Relaxed structures: P4/nmm SrHBr(001) on P42/mnm SnO2(100)

5 cells of SrHBr(001) on 6 of SnO2(100), with [2-10] along [010]; the film is strained by +2.1% and +0.9% in the plane and −1.6% along its normal. The learned potential PET-MAD placed the film on the substrate, for up to three pairs of terminations. DFT then relaxed up to 6 Å on each side of the interface, with the rest of the substrate held and the rest of the film rigid, and the same atoms of each slab alone.

The interface (30 Br, 30 H, 96 O, 48 Sn and 30 Sr atoms), relaxed in r2SCAN+rVV10:
234
Lattice="0 9.5039 0 -9.6145 0 0 0 0 53.76" pbc="T T F"
O -6.41 1.725 6.76
O -3.206 1.725 6.76
O -0.001 1.725 6.76
O -6.41 6.477 6.76
O -3.206 6.477 6.76
O -0.001 6.477 6.76
Sn -8.013 2.321 7.794
Sn -4.808 2.321 7.794
Sn -1.603 2.321 7.794
Sn -8.013 7.073 7.794
Sn -4.808 7.073 7.794
Sn -1.603 7.073 7.794
O -6.41 3.425 8.653
O -3.205 3.425 8.653
O 0 3.425 8.653
O -6.41 8.177 8.653
O -3.205 8.177 8.653
O 0 8.177 8.653
O -8.013 0.973 9.311
O -4.809 0.973 9.311
O -1.604 0.973 9.311
O -8.013 5.725 9.311
O -4.809 5.725 9.311
O -1.604 5.725 9.311
Sn -6.411 0.005 10.196
Sn -3.206 0.005 10.196
Sn -0.001 0.005 10.196
Sn -6.411 4.757 10.196
Sn -3.206 4.757 10.196
Sn -0.001 4.757 10.196
O -8.013 3.822 11.104
O -4.809 3.822 11.104
O -1.604 3.822 11.104
O -8.013 8.574 11.104
O -4.809 8.574 11.104
O -1.604 8.574 11.104
O -6.41 1.451 11.655
O -3.205 1.451 11.655
O 0 1.451 11.655
O -6.41 6.203 11.655
O -3.205 6.203 11.655
O 0 6.203 11.655
Sn -8.012 2.376 12.568
Sn -4.807 2.376 12.568
Sn -1.602 2.376 12.568
Sn -8.012 7.128 12.568
Sn -4.807 7.128 12.568
Sn -1.602 7.128 12.568
O -6.41 3.3 13.491
O -3.205 3.3 13.491
O 0 3.3 13.491
O -6.41 8.052 13.491
O -3.205 8.052 13.491
O 0 8.052 13.491
O -8.012 0.923 14.02
O -4.807 0.923 14.02
O -1.602 0.923 14.02
O -8.012 5.676 14.02
O -4.807 5.676 14.02
O -1.602 5.676 14.02
Sn -6.41 0 14.944
Sn -3.205 0 14.944
Sn 0 0 14.944
Sn -6.41 4.752 14.944
Sn -3.205 4.752 14.944
Sn 0 4.752 14.944
O -8.012 3.828 15.867
O -4.807 3.828 15.867
O -1.602 3.828 15.867
O -8.012 8.58 15.867
O -4.807 8.58 15.867
O -1.602 8.58 15.867
O -6.41 1.452 16.396
O -3.205 1.452 16.396
O 0 1.452 16.396
O -6.41 6.204 16.396
O -3.205 6.204 16.396
O 0 6.204 16.396
Sn -8.012 2.376 17.32
Sn -4.807 2.376 17.32
Sn -1.602 2.376 17.32
Sn -8.012 7.128 17.32
Sn -4.807 7.128 17.32
Sn -1.602 7.128 17.32
O -6.41 3.3 18.243
O -3.205 3.3 18.243
O 0 3.3 18.243
O -6.41 8.052 18.243
O -3.205 8.052 18.243
O 0 8.052 18.243
O -8.012 0.923 18.772
O -4.807 0.923 18.772
O -1.602 0.923 18.772
O -8.012 5.676 18.772
O -4.807 5.676 18.772
O -1.602 5.676 18.772
Sn -6.41 0 19.696
Sn -3.205 0 19.696
Sn 0 0 19.696
Sn -6.41 4.752 19.696
Sn -3.205 4.752 19.696
Sn 0 4.752 19.696
O -8.019 3.829 20.61
O -4.809 3.812 20.61
O -1.595 3.819 20.609
O -8.013 8.57 20.588
O -4.806 8.578 20.608
O -1.604 8.576 20.605
O -0.027 6.197 21.141
O -9.613 1.442 21.178
O -6.415 1.435 21.172
O -3.207 1.433 21.171
O -6.386 6.191 21.157
O -3.208 6.184 21.184
Sn -8.02 7.114 22.018
Sn -8.018 2.397 22.071
Sn -4.813 2.364 22.085
Sn -1.598 2.381 22.072
Sn -1.612 7.139 22.078
Sn -4.796 7.156 22.081
O -6.43 3.366 22.936
O -3.194 3.366 22.902
O -9.609 8.102 22.908
O -6.435 8.095 22.917
O -9.611 3.346 23.033
O -3.193 8.13 22.965
O -8.034 5.745 23.505
O -7.997 1.072 23.617
O -1.621 1.068 23.631
O -1.607 5.797 23.645
O -4.816 1.041 23.657
O -4.794 5.861 23.669
Sn -6.407 4.744 24.412
Sn -3.207 4.653 24.438
Sn -6.421 9.398 24.448
Sn -0.007 9.465 24.395
Sn -0.01 4.747 24.524
Sn -3.207 9.451 24.545
O -4.83 3.844 25.251
O -4.836 8.657 25.416
O -8.058 8.783 25.423
O -1.549 8.764 25.445
O -1.631 4.035 25.534
O -7.967 4.468 25.663
Br -3.209 1.055 27.411
Br -8.79 2.374 27.578
Br -0.977 6.486 27.554
Br -4.937 4.74 27.98
Br -6.773 8.365 28.006
Sr -1.99 3.664 28.666
Sr -7.832 5.505 28.807
Sr -0.107 9.28 28.838
Sr -3.957 7.507 28.906
Sr -5.909 1.753 28.965
H -1.124 1.725 30.11
H -0.115 4.55 30.111
H -2.042 8.435 30.129
H -7.844 0.795 30.237
H -3.923 2.688 30.166
H -6.919 3.631 30.18
H -2.914 5.583 30.157
H -8.816 7.392 30.19
H -4.84 9.405 30.217
H -5.884 6.508 30.27
Sr -4.904 4.612 31.45
Sr -2.981 0.826 31.548
Sr -8.806 2.685 31.51
Sr -1.07 6.476 31.517
Sr -6.854 8.382 31.483
Br -5.885 1.746 32.64
Br -2.039 3.646 32.64
Br -7.808 5.547 32.64
Br -3.962 7.448 32.64
Br -0.116 9.349 32.64
Br -3 0.795 34.817
Br -8.769 2.695 34.817
Br -4.923 4.596 34.817
Br -1.077 6.497 34.817
Br -6.846 8.398 34.817
Sr -5.885 1.745 35.952
Sr -2.039 3.646 35.952
Sr -7.808 5.547 35.952
Sr -3.962 7.448 35.952
Sr -0.116 9.349 35.952
H -7.807 0.794 37.293
H -1.08 1.746 37.292
H -3.961 2.695 37.293
H -6.849 3.647 37.292
H -0.115 4.596 37.293
H -3.003 5.548 37.292
H -5.884 6.497 37.293
H -8.772 7.448 37.292
H -2.038 8.398 37.293
H -4.926 9.349 37.292
Sr -3.001 0.795 38.632
Sr -8.77 2.696 38.632
Sr -4.924 4.597 38.632
Sr -1.078 6.498 38.632
Sr -6.847 8.398 38.632
Br -5.885 1.746 39.766
Br -2.039 3.646 39.766
Br -7.808 5.547 39.766
Br -3.962 7.448 39.766
Br -0.116 9.349 39.766
Br -3 0.795 41.943
Br -8.769 2.695 41.943
Br -4.923 4.596 41.943
Br -1.077 6.497 41.943
Br -6.846 8.398 41.943
Sr -5.894 1.747 43.093
Sr -2.048 3.648 43.093
Sr -7.816 5.549 43.093
Sr -3.971 7.45 43.093
Sr -0.125 9.351 43.093
H -7.814 0.795 44.419
H -1.082 1.749 44.417
H -3.969 2.696 44.419
H -6.85 3.65 44.417
H -0.123 4.597 44.419
H -3.005 5.551 44.417
H -5.891 6.498 44.419
H -8.773 7.452 44.417
H -2.046 8.399 44.419
H -4.927 9.353 44.417
Sr -3.003 0.798 45.727
Sr -8.771 2.699 45.727
Sr -4.926 4.6 45.727
Sr -1.08 6.5 45.727
Sr -6.848 8.401 45.727
Br -5.887 1.749 46.974
Br -2.041 3.649 46.974
Br -7.81 5.55 46.974
Br -3.964 7.451 46.974
Br -0.118 9.352 46.974

The strained slab of P4/nmm SrHBr(001) alone (30 Br, 30 H and 30 Sr atoms), relaxed in r2SCAN+rVV10:
90
Lattice="0 9.5039 0 -9.6145 0 0 0 0 33.6" pbc="T T F"
Br -3.021 0.807 7.124
Br -8.786 2.706 7.125
Br -4.941 4.608 7.125
Br -1.093 6.508 7.126
Br -6.866 8.41 7.128
Sr -5.902 1.761 8.367
Sr -2.057 3.66 8.368
Sr -7.825 5.562 8.368
Sr -3.979 7.464 8.37
Sr -0.132 9.363 8.368
H -7.827 0.806 9.676
H -1.098 1.756 9.675
H -3.982 2.708 9.676
H -6.865 3.658 9.676
H -0.137 4.608 9.676
H -3.02 5.559 9.676
H -5.906 6.512 9.676
H -8.788 7.459 9.676
H -2.059 8.411 9.676
H -4.942 9.359 9.675
Sr -3.017 0.806 10.994
Sr -8.788 2.707 10.995
Sr -4.942 4.608 10.994
Sr -1.096 6.51 10.994
Sr -6.864 8.409 10.996
Br -5.903 1.753 12.142
Br -2.057 3.654 12.142
Br -7.825 5.554 12.142
Br -3.98 7.455 12.142
Br -0.134 9.356 12.142
Br -3.018 0.802 14.32
Br -8.786 2.703 14.32
Br -4.941 4.604 14.32
Br -1.095 6.504 14.32
Br -6.863 8.405 14.32
Sr -5.902 1.753 15.455
Sr -2.057 3.654 15.455
Sr -7.825 5.554 15.455
Sr -3.979 7.455 15.455
Sr -0.134 9.356 15.455
H -7.825 0.802 16.796
H -1.098 1.754 16.795
H -3.979 2.703 16.796
H -6.867 3.654 16.795
H -0.133 4.603 16.796
H -3.021 5.555 16.795
H -5.902 6.504 16.796
H -8.79 7.456 16.795
H -2.056 8.405 16.796
H -4.944 9.357 16.795
Sr -3.018 0.803 18.134
Sr -8.787 2.703 18.134
Sr -4.941 4.604 18.134
Sr -1.096 6.505 18.134
Sr -6.864 8.406 18.134
Br -5.903 1.753 19.268
Br -2.057 3.654 19.268
Br -7.825 5.554 19.268
Br -3.98 7.455 19.268
Br -0.134 9.356 19.268
Br -3.018 0.802 21.445
Br -8.786 2.703 21.445
Br -4.941 4.604 21.445
Br -1.095 6.504 21.445
Br -6.863 8.405 21.445
Sr -5.911 1.755 22.595
Sr -2.065 3.656 22.595
Sr -7.834 5.556 22.595
Sr -3.988 7.457 22.595
Sr -0.142 9.358 22.595
H -7.832 0.803 23.921
H -1.099 1.757 23.92
H -3.986 2.704 23.921
H -6.868 3.658 23.92
H -0.14 4.604 23.921
H -3.022 5.558 23.92
H -5.909 6.505 23.921
H -8.791 7.459 23.92
H -2.063 8.406 23.921
H -4.945 9.36 23.92
Sr -3.02 0.806 25.229
Sr -8.789 2.706 25.229
Sr -4.943 4.607 25.229
Sr -1.097 6.508 25.229
Sr -6.866 8.409 25.229
Br -5.904 1.756 26.476
Br -2.058 3.657 26.476
Br -7.827 5.558 26.476
Br -3.981 7.458 26.476
Br -0.136 9.359 26.476
